Relaxed structures: amorphous La50Hf24Lu13Zr13 oxide

A learned potential made each cell by melting and quenching, and DFT then relaxed it at 0 K.

A cell of the glass, with its volume free (Hf9La19Lu5O64Zr5), relaxed in r2SCAN+rVV10:
102
Lattice="11.5212 0 0 0 11.5212 0 0 0 11.5212" pbc="T T T"
Zr 0.585 3.597 0.015
O 5.072 7.293 0.097
O 8.839 1.709 0.185
Hf 10.718 9.619 0.249
O 9.889 7.731 0.524
O 6.406 0.58 0.561
O 10.758 5.017 0.761
O 3.851 10.527 0.772
O 6.887 3.508 0.888
La 3.177 8.289 1.046
O 4.077 2.335 1.162
La 4.837 4.463 1.196
O 0.905 8.944 1.171
O 7.536 6.291 1.511
Hf 7.6 1.85 1.812
O 0.76 2.572 1.769
Lu 11.024 0.758 1.897
Lu 5.687 10.586 1.943
O 7.213 9.081 1.962
Lu 9.617 6.315 2.186
O 10.211 10.203 2.171
O 2.769 6.043 2.282
O 9.438 1.749 2.713
La 2.809 1.297 2.766
Zr 6.549 7.371 2.846
O 4.72 8.411 3.048
O 7.188 0.213 3.069
Hf 0.409 9.267 3.173
La 0.774 4.547 3.337
O 11.171 7.348 3.284
O 0.891 11.387 3.36
O 4.522 11.415 3.483
O 7.237 2.994 3.654
O 2.745 3.326 3.722
O 2.236 8.556 3.716
O 9.879 4.831 3.771
O 5.312 5.889 3.752
Zr 3.417 6.772 4.021
O 8.066 7.387 4.123
La 8.457 10.09 4.182
Lu 9.397 2.837 4.443
O 10.753 9.613 4.846
La 5.975 1.286 4.86
O 2.003 5.608 5.15
La 3.904 9.843 5.111
O 11.493 2.909 5.159
La 7.086 4.961 5.244
O 9.026 0.626 5.447
O 3.669 1.135 5.603
La 10.448 7.293 5.556
O 6.459 10.249 5.712
La 0.072 0.307 5.833
La 2.819 3.307 5.969
O 5.368 3.422 5.979
O 3.617 7.527 6.009
O 8.262 3.111 6.346
O 2.023 10.636 6.41
O 9.095 5.696 6.523
O 9.026 8.376 7.095
O 6.285 1.167 7.188
Hf 8.385 1.305 7.237
Zr 2.359 6.338 7.167
O 0.577 7.29 7.311
O 1.548 1.646 7.36
La 10.704 3.905 7.449
Hf 3.248 0.523 7.499
O 4.31 10.24 7.471
O 6.662 5.19 7.677
O 10.244 1.672 7.806
O 3.877 4.916 7.775
Hf 6.28 10.144 7.797
Zr 5.855 3.216 7.897
O 1.409 4.533 7.922
O 11.173 10.582 7.881
Hf 8.267 6.551 8.196
O 8.236 10.98 8.225
La 1.737 9.293 8.335
O 4.047 2.28 8.47
O 6.638 8.272 8.503
Hf 9.664 9.515 8.634
O 2.836 7.307 8.927
O 9.731 5.301 9.044
O 7.517 2.403 9.093
La 5.086 6.528 9.312
O 2.497 11.338 9.287
La 0.334 0.95 9.445
Hf 2.844 3.931 9.388
O 9.254 7.737 9.525
O 5.875 11.082 9.579
O 11.469 8.972 9.93
O 10.878 3.09 10.118
O 7.347 5.998 10.063
O 4.574 4.357 10.315
La 11.234 6.622 10.274
Lu 7.717 0.416 10.363
O 2.028 2.416 10.469
O 9.003 10.159 10.61
La 8.501 3.942 10.747
O 1.721 5.06 10.728
La 4.184 0.772 10.843
La 7.572 8.018 11.234
O 11.463 11.507 11.515

A cell of the glass, with its volume free (Hf9La19Lu5O64Zr5), relaxed in r2SCAN+rVV10:
102
Lattice="11.6019 0 0 0 11.6019 0 0 0 11.6019" pbc="T T T"
Zr 5.31 4.947 0.04
O 9.573 3.445 0.235
O 5.328 9.64 0.213
Lu 3.258 1.206 0.341
O 0.925 2.113 0.39
O 5.999 6.993 0.441
Lu 6.672 11.547 0.371
O 8.169 9.763 0.482
Hf 3.997 8.118 0.567
La 1.012 9.906 0.626
O 4.108 3.389 0.77
O 9.198 6.691 0.835
La 10.149 1.261 0.853
O 6.682 4.552 1.613
O 3.898 6.425 1.687
O 4.743 0.421 1.835
O 3.252 9.346 1.937
O 10.706 10.728 1.863
La 9.05 4.604 2.015
O 7.608 1.37 2.058
O 1.943 0.339 2.233
O 1.614 4.478 2.202
La 9.426 8.696 2.28
O 0.375 8.158 2.351
La 5.511 2.657 2.58
La 6.316 6.706 2.95
O 10.701 1.743 3.107
Hf 3.511 10.997 3.12
O 7.265 9.054 3.169
La 1.424 2.539 3.425
Lu 2.947 5.578 3.424
O 8.632 6.383 3.631
Lu 11.497 11.385 3.764
O 4.897 4.814 3.949
La 8.486 1.508 4.229
Hf 0.671 8.338 4.249
O 10.531 9.439 4.272
O 1.796 10.119 4.264
O 3.698 1.222 4.379
O 9.116 3.818 4.409
O 6.292 2.342 4.66
O 4.733 10.449 4.748
O 2.23 7.106 4.769
O 5.709 7.683 4.889
O 1.823 4.399 4.997
O 11.176 6.692 5.047
Hf 6.683 9.477 5.02
O 0.853 1.209 5.209
Hf 9.422 5.541 5.326
O 9.993 0.069 5.525
O 7.075 11.484 5.494
Hf 5.257 0.848 5.678
O 8.362 8.773 6.007
La 5.899 4.334 6.07
Zr 1.051 5.749 6.217
La 3.899 8.264 6.206
Hf 10.064 9.815 6.283
O 7.856 5.636 6.496
O 0.375 9.298 6.499
La 2.146 11.322 6.455
O 10.85 4.521 6.638
La 10.946 2.049 6.876
O 5.904 9.402 7.056
O 6.169 2.049 7.191
O 5.035 6.39 7.317
O 4.231 0.387 7.396
O 2.363 6.957 7.422
O 4.106 3.947 7.479
O 8.897 1.914 7.815
La 7.109 7.542 7.795
La 7.557 0.088 7.941
O 2.836 9.58 7.909
O 0.809 0.653 8.039
O 11.267 6.806 7.953
O 1.569 4.714 8.081
O 9.558 10.373 8.145
Zr 3.506 5.571 8.398
Hf 11.236 4.902 8.733
La 0.978 8.465 8.763
La 4.662 2.303 8.988
O 11.211 2.896 9.28
O 9.339 5.295 9.435
La 4.424 10.197 9.434
O 5.493 8.028 9.597
La 8.481 3.105 9.83
O 8.458 7.985 9.811
O 6.987 10.325 9.792
Zr 0.902 1.252 9.959
O 2.617 2.437 10.08
O 6.21 3.976 10.187
Lu 9.398 10.288 10.288
O 3.693 5.464 10.418
O 0.174 5.808 10.513
O 5.081 0.743 10.688
O 8.382 0.803 10.722
Zr 9.978 6.863 10.656
O 10.957 8.694 10.741
O 2.297 11.369 10.693
O 11.148 11.515 10.738
O 2.606 8.477 10.841
Hf 6.862 8.527 10.978
La 1.743 4.305 11.548

A cell of the glass, with its volume free (Hf9La19Lu5O64Zr5), relaxed in r2SCAN+rVV10:
102
Lattice="11.5693 0 0 0 11.5693 0 0 0 11.5693" pbc="T T T"
O 2.78 3.032 0.148
O 9.999 10.575 0.075
O 2.701 0.114 0.201
O 8.431 2.057 0.348
Zr 7.15 3.805 0.32
O 6.36 5.743 0.447
O 3.801 8.931 0.513
O 11.286 3.531 0.64
Hf 4.882 7.167 0.647
Zr 2.322 10.071 1.276
Zr 7.154 0.681 1.428
O 5.957 2.56 1.42
La 1.629 4.864 1.428
O 5.315 11.431 1.424
O 11.125 0.927 1.801
La 3.808 1.664 1.928
La 8.971 6.49 1.873
O 7.943 10.358 1.945
Lu 9.789 2.708 2.052
Zr 10.192 10.514 2.102
O 8.139 4.213 2.313
O 10.036 8.533 2.336
O 0.628 10.008 2.343
O 2.233 7.002 2.441
O 5.06 7.083 2.619
O 11.103 5.719 2.834
O 8.143 1.446 3.078
O 2.835 11.332 3.051
O 2.125 2.971 3.344
La 0.333 7.965 3.541
O 7.738 7.43 3.665
La 6.301 9.246 3.685
La 6.536 3.524 3.84
La 0.762 0.881 3.922
O 10.636 2.652 4.016
Hf 3.504 6.842 4.012
O 4.706 2.19 4.067
O 3.878 8.831 4.158
O 10.383 10.962 4.191
O 4.105 4.865 4.603
La 11.378 4.677 4.918
O 1.648 6.57 5.008
Hf 3.411 10.616 4.958
Hf 3.185 2.984 5.11
O 1.319 9.906 5.136
O 5.391 10.991 5.083
La 9.172 1.287 5.358
Lu 7.939 6.913 5.646
O 2.949 0.974 5.744
O 7.157 2.43 5.768
O 6.742 5.157 5.76
O 1.379 3.259 6.062
O 9.608 5.693 6.077
O 4.056 7.034 6.127
O 6.846 8.721 6.078
Hf 11.085 10.247 6.092
O 10.85 8.145 6.179
O 0.047 0.654 6.354
O 9.113 10.732 6.54
Hf 4.945 5.292 6.551
O 10.051 3.026 6.789
La 5.663 0.888 6.974
O 4.293 3.441 7.023
La 1.739 8.005 6.98
O 3.378 10.012 6.965
La 8.01 3.733 7.62
Hf 7.983 9.608 7.632
O 0.273 5.188 7.726
Hf 10.371 6.696 7.738
Hf 0.233 3.218 7.758
La 4.968 8.438 7.817
O 0.523 9.953 7.838
La 1.922 0.257 7.892
O 8.487 7.634 7.852
O 7.761 1.47 8.117
O 5.696 6.099 8.199
O 6.267 10.38 8.309
O 1.781 2.491 8.915
O 3.053 7.842 8.882
O 9.389 5.377 8.956
O 0.074 7.638 9.017
O 4.295 0.995 9.085
O 8.984 9.951 9.349
O 11.54 0.246 9.613
O 10.694 2.94 9.56
La 3.928 3.187 9.647
La 9.069 0.879 9.852
O 6.599 3.763 9.947
Lu 11.166 9.701 9.879
La 7.445 6.41 9.952
Zr 10.604 4.687 10.573
Lu 1.89 7.408 10.555
La 4.957 10.768 10.692
O 6.122 8.387 10.872
O 7.132 11.447 11.032
O 0.577 5.809 11.143
La 0.792 1.612 11.235
O 8.904 7.553 11.306
O 1.181 9.264 11.291
Lu 8.128 9.482 11.387
O 8.885 4.86 11.486
O 3.406 6.086 11.505

A cell of the glass, with its volume free (Hf9La19Lu5O64Zr5), relaxed in r2SCAN+rVV10:
102
Lattice="11.4688 0 0 0 11.4688 0 0 0 11.4688" pbc="T T T"
O 6.556 3.88 0.012
La 11.117 9.253 0.185
O 3.995 5.403 0.322
O 1.746 11.047 0.641
Lu 3.656 9.938 0.655
Hf 11.124 4.185 0.841
La 7.431 9.189 0.922
O 6.88 6.749 1.052
Zr 0.125 0.944 1.159
O 5.619 0.95 1.202
O 9.451 7.956 1.19
O 10.377 2.517 1.717
O 1.77 4.047 1.672
Lu 5.695 5.049 1.701
Hf 8.73 6.122 1.672
La 7.53 2.132 1.84
La 2.157 6.528 1.897
O 10.787 10.917 2.114
La 3.603 1.832 2.206
O 0.738 8.393 2.174
O 3.477 8.392 2.167
O 10.675 5.422 2.309
O 7.845 11.041 2.267
O 7.742 4.492 2.471
O 3.849 11.015 2.613
O 1.349 1.279 2.763
O 5.178 3.43 2.945
O 4.392 6.037 3.261
O 6.153 8.998 3.3
La 1.724 10.359 3.403
Lu 5.969 11.204 3.526
O 8.587 6.795 3.608
La 0.684 3.414 3.875
La 10.839 7.484 3.88
Zr 4.51 8.093 3.872
La 9.313 0.017 3.997
O 7.276 1.574 4.05
O 1.469 6.026 4.085
O 2.96 3.061 4.448
Hf 4.328 4.396 4.522
O 10.258 2.229 4.64
La 8.668 4.365 4.658
O 10.04 9.482 4.937
O 3.41 9.29 5.028
O 4.707 0.467 5.192
O 10.677 5.269 5.193
La 7.674 8.352 5.314
O 7.329 10.664 5.254
O 5.466 7.27 5.55
O 1.464 11.128 5.673
O 5.524 3.716 5.965
O 3.167 5.477 6.115
Hf 0.955 5.773 6.109
O 0.253 7.659 6.159
O 0.988 3.71 6.251
La 6.556 1.071 6.504
O 7.912 5.838 6.48
Zr 3.44 10.989 6.459
O 8.208 3.003 6.585
La 10.556 2.18 6.88
La 0.027 9.73 7.038
Hf 4.412 6.757 7.149
La 3.086 3.236 7.335
Hf 6.895 4.353 7.412
O 8.307 8.757 7.549
O 4.96 10.125 7.63
O 10.123 0.113 7.839
O 3.843 1.174 7.763
O 2.845 7.611 8.032
O 0.105 5.704 8.133
O 5.14 5.236 8.177
O 2.227 10.25 8.185
O 1.09 2.211 8.325
La 9.366 6.882 8.447
O 5.408 7.879 8.599
O 7.258 11.456 8.719
O 6.668 2.814 8.817
Zr 7.036 9.381 8.985
O 7.814 5.181 9.1
Hf 3.813 9.258 9.12
O 9.784 2.782 9.189
Lu 0.237 3.871 9.274
O 2.409 4.546 9.279
O 11.23 8.265 9.418
Lu 1.43 6.937 9.501
Zr 9.177 0.38 9.66
La 1.84 0.606 9.75
O 7.776 7.73 9.974
Hf 8.107 3.508 10.206
O 3.825 11.024 10.221
La 5.56 1.21 10.294
La 5.966 6.327 10.257
O 8.612 10.107 10.474
O 10.952 0.141 10.743
O 2.664 8.396 10.707
O 5.581 9.326 10.767
O 8.072 1.58 10.953
O 3.521 2.3 11.117
O 0.744 2.766 11.114
O 0.819 5.498 11.113
Hf 2.638 4.048 11.204
O 9.385 4.753 11.434

A cell of the glass, with its volume free (Hf9La19Lu5O64Zr5), relaxed in r2SCAN+rVV10:
102
Lattice="11.5529 0 0 0 11.5529 0 0 0 11.5529" pbc="T T T"
O 11.521 1.83 0.217
Lu 3.808 0.459 0.592
O 8.058 1.808 0.7
O 3.662 2.667 0.771
La 1.46 8.998 0.833
O 9.443 10.619 0.796
O 6.856 9.211 0.902
O 1.07 6.657 1.112
La 9.816 3.185 1.195
Hf 11.275 0.042 1.338
La 5.093 7.759 1.44
O 5.88 4.126 1.524
La 8.725 7.485 1.54
O 1.884 0.008 1.603
O 3.767 5.749 1.643
La 7.417 11.406 1.871
Hf 4.038 3.845 2.246
O 9.197 5.242 2.226
O 10.214 1.21 2.526
O 0.095 9.963 2.484
O 3.029 8.256 2.584
O 4.748 11.397 2.647
Hf 2.137 6.351 2.823
O 6.728 6.915 2.808
O 1.968 4.244 2.956
La 7.258 4.475 3.356
La 2.776 10.434 3.464
O 7.408 2.019 3.679
O 9.254 7.788 3.662
O 4.148 2.931 4.003
O 0.723 7.187 3.958
O 8.483 11 4.059
Zr 9.225 1.347 4.365
O 10.12 3.23 4.435
La 10.512 5.619 4.462
La 10.5 9.504 4.488
O 2.981 5.895 4.742
La 5.494 0.99 4.777
Hf 2.393 3.687 4.959
La 7.308 7.592 5.134
O 5.932 5.174 5.241
O 8.413 5.546 5.171
O 1.235 9.716 5.258
O 10.96 0.294 5.387
O 1.651 1.888 5.469
O 3.433 11.207 5.685
O 4.74 7.908 5.8
Lu 1.637 7.63 5.967
Zr 1.266 0.022 6.141
O 0.838 4.491 6.07
O 6.145 10.549 6.152
Zr 4.429 5.893 6.266
O 8.778 1.649 6.392
O 11.126 7.366 6.358
O 8.904 9.06 6.359
O 5.873 2.173 6.634
O 3.521 3.946 6.606
La 10.961 2.709 6.672
Zr 4.469 9.691 6.912
La 7.253 4.013 6.967
La 8.165 11.121 7.232
O 2.726 6.411 7.479
O 8.017 6.835 7.531
O 2.573 8.996 7.582
O 9.454 4.196 7.681
Hf 9.834 7.849 7.738
O 0.657 0.424 7.984
Lu 2.025 4.475 8.09
O 5.567 5.642 8.081
La 4.634 1.676 8.479
O 5.31 8.439 8.483
O 4.187 10.915 8.558
O 10.633 9.393 8.684
O 6.715 0.239 8.914
O 0.455 3.112 8.91
O 10.592 6.421 9.106
Zr 6.798 7.05 9.067
Lu 3.345 7.343 9.274
La 2 10.49 9.386
O 6.543 2.923 9.463
O 3.593 3.593 9.461
Hf 9.573 4.68 9.573
O 9.18 0.097 9.675
O 8.074 8.706 9.684
Lu 11.042 1.239 9.767
O 1.955 5.598 9.991
O 9.351 2.719 10.125
O 7.809 5.502 10.135
O 1.607 8.172 10.226
Hf 7.639 1.462 10.313
La 5.85 10.021 10.259
O 2.609 1.03 10.352
Hf 9.776 9.744 10.479
La 5.407 4.47 10.748
Hf 0.312 6.553 10.739
O 5.199 6.895 10.661
O 0.058 10.812 10.915
La 1.802 3.218 11.03
O 10.919 4.779 11.177
O 5.939 0.528 11.393
O 10.568 8.096 11.447
O 3.674 9.857 11.401

A cell of the glass, with its volume free (Hf9La19Lu5O64Zr5), relaxed in r2SCAN+rVV10:
102
Lattice="11.4937 0 0 0 11.4937 0 0 0 11.4937" pbc="T T T"
O 2.005 5.875 0.207
O 9.991 4.487 0.304
O 4.632 7.427 0.299
O 2.609 1.741 0.449
O 4.301 10.646 0.539
O 10.65 8.513 0.62
O 9.845 0.991 0.792
Lu 0.507 1.058 0.951
O 5.33 1.513 1.317
O 8.585 7.013 1.432
O 2.584 8.302 1.501
Hf 3.234 6.3 1.631
O 6.579 8.782 1.579
O 4.9 5.078 1.75
Zr 6.505 6.722 1.706
Hf 4.555 9.083 1.715
Hf 8.88 9.08 1.696
Hf 3.601 0.67 1.789
La 6.512 3.279 1.807
Lu 0.69 9.249 1.866
O 1.791 11.149 2.166
O 7.892 11.023 2.323
La 9.684 5.17 2.494
Hf 9.429 0.764 2.786
O 8.6 2.727 2.849
O 10.408 10.27 2.813
O 4.633 7.413 3.016
O 11.475 1.416 3.206
O 2.421 5.648 3.34
O 7.227 5.591 3.313
O 4.638 10.265 3.356
O 11.428 7.854 3.46
O 3.022 1.389 3.622
O 8.6 8.51 3.772
O 11.355 5.107 3.947
O 5.666 3.075 4.026
Hf 1.363 0.106 4.135
La 4.649 5.209 4.363
O 2.074 9.689 4.401
Zr 1.102 6.677 4.697
Hf 10.339 9.102 4.738
O 8.872 0.588 4.77
Hf 3.987 8.868 4.844
La 7.029 10.416 4.813
La 1.025 3.393 4.98
La 7.703 2.668 5.099
O 5.919 8.395 5.258
O 11.307 10.769 5.332
O 3.015 7.205 5.512
La 7.683 6.922 5.562
La 4.148 1.721 5.669
O 3.231 3.842 5.738
O 1.79 1.016 5.916
O 6.341 1.018 5.886
O 0.147 8.088 6.063
O 8.901 9.151 6.248
O 10.669 3.02 6.26
O 7.844 4.591 6.355
O 0.999 5.547 6.403
O 3.901 10.108 6.399
O 5.465 5.675 6.48
O 9.76 6.199 6.67
La 10.209 0.716 6.906
La 1.543 9.944 6.983
O 6.586 10.365 7.287
Zr 9.605 4.307 7.431
La 3.212 5.554 7.548
O 8.668 2.282 7.762
O 5.784 2.916 7.943
Zr 11.327 6.955 7.872
Lu 6.914 0.92 8.023
Hf 6.535 4.797 7.977
Lu 7.97 9.125 8.302
O 7.086 6.912 8.442
Lu 4.778 9.938 8.411
O 0.249 11.455 8.38
O 0.62 8.673 8.722
O 4.05 7.756 8.834
O 8.696 11.195 8.836
O 10.749 5.102 8.933
O 1.553 6.312 8.989
O 9.732 7.905 9.01
O 8.228 4.483 9.113
O 2.785 10.232 9.068
O 2.728 3.2 9.161
O 5.161 0.509 9.307
O 5.037 5.162 9.333
La 1.999 0.809 9.619
O 6.264 9.115 9.835
Zr 5.64 7.14 9.946
La 4.814 2.793 10.107
La 10.514 10.028 10.125
La 1.022 4.354 10.347
La 2.249 8.201 10.286
O 0.173 2.134 10.537
La 9.282 2.52 10.459
La 9.029 6.305 10.529
O 7.107 2.084 10.902
O 6.814 5.98 11.341
O 0.849 10.725 11.329
O 8.488 9.796 11.364
La 6.693 11.196 11.458
